Relaxed surfaces of Ba2SrWO6 (R-3)

Miller indices refer to the conventional cell with roughly a = 6.1 Å, c = 14.7 Å. A slab's termination, or an adsorbate's site, needn't be the most stable one. Unless it was free, the lattice is the bulk crystal's, which may come from another functional.

A (01-12) slab (6 Ba, 18 O, 3 Sr and 3 W atoms), relaxed in r2SCAN with the first 10 atoms held:
30
Lattice="6.0252 0 0 0 6.1246 0 0 0 27.0837" pbc="T T F"
O 4.373 4.576 12.195
O 1.674 4.203 12.257
Sr 0.2 0 12.487
W 3.213 3.062 12.487
O 4.752 1.921 12.718
O 2.053 1.548 12.78
O 3.213 3.435 14.38
Ba 0.28 3.062 14.614
Ba 3.234 0 14.656
O 0.3 5.752 14.889
O 1.315 1.021 7.456
Sr 3.135 2.993 8.012
W 0.199 0.015 8.45
O 4.821 1.274 8.434
O 4.911 4.77 8.365
O 1.494 4.715 8.648
O 0.534 0.473 10.195
Ba 0.058 3.102 10.345
Ba 3.186 6.062 10.303
O 3.209 2.736 10.56
O 4.736 1.047 16.593
O 1.36 1.552 16.626
Sr 3.275 3.054 16.829
W 0.298 6.057 16.804
O 5.253 4.465 16.965
O 1.923 5.063 16.968
O 0.187 0.175 18.706
Ba 3.457 0.11 18.814
Ba 0.148 2.856 18.814
O 3.729 2.533 19.149

A (0001) slab (12 Ba, 36 O, 6 Sr and 6 W atoms), relaxed in r2SCAN with the first 22 atoms held:
60
Lattice="6.1246 0 0 0 10.6081 0 0 0 30.4355" pbc="T T F"
Sr 0 3.536 12.779
Sr 3.062 8.84 12.779
Ba 3.062 1.768 13.962
Ba 0 7.072 13.962
O 5.752 1.533 14.107
O 1.921 4.215 14.107
O 4.576 4.861 14.107
O 2.689 6.837 14.107
O 4.984 9.519 14.107
O 1.514 10.165 14.107
W 0 0 15.218
W 3.062 5.304 15.218
O 4.611 0.443 16.329
O 1.141 1.089 16.329
O 3.435 3.771 16.329
O 1.548 5.747 16.329
O 4.203 6.393 16.329
O 0.373 9.075 16.329
Ba 0 3.536 16.474
Ba 3.062 8.84 16.474
Sr 3.062 1.768 17.657
Sr 0 7.072 17.657
Sr 0.06 0.042 8.045
O 2.037 0.507 9.089
O 4.722 1.379 9.163
O 2.582 3.215 9.167
O 1.489 6.596 9.236
O 5.78 8.723 9.195
Ba 6.109 3.736 9.331
O 4.879 6.075 9.298
Ba 3.098 8.642 9.436
W 3.068 1.775 10.199
W 0.011 7.069 10.232
O 4.229 2.86 11.325
O 3.445 0.207 11.359
O 1.553 2.164 11.353
Ba 3.073 5.332 11.407
O 0.325 5.517 11.396
O 4.646 7.631 11.444
O 1.197 8.149 11.406
Ba 6.108 10.562 11.638
Ba 0.017 0.046 18.797
O 4.927 2.459 19.03
O 1.478 2.977 18.991
O 5.8 5.091 19.039
Ba 3.052 5.276 19.029
O 1.895 7.748 19.111
O 4.571 8.444 19.082
O 2.68 10.401 19.077
W 6.114 3.539 20.204
W 3.056 8.833 20.237
Ba 3.027 1.966 21
O 1.245 4.533 21.137
Ba 0.015 6.872 21.104
O 0.344 1.885 21.24
O 4.636 4.012 21.2
O 3.542 7.393 21.268
O 1.403 9.229 21.273
O 4.088 10.101 21.346
Sr 6.064 10.567 22.39
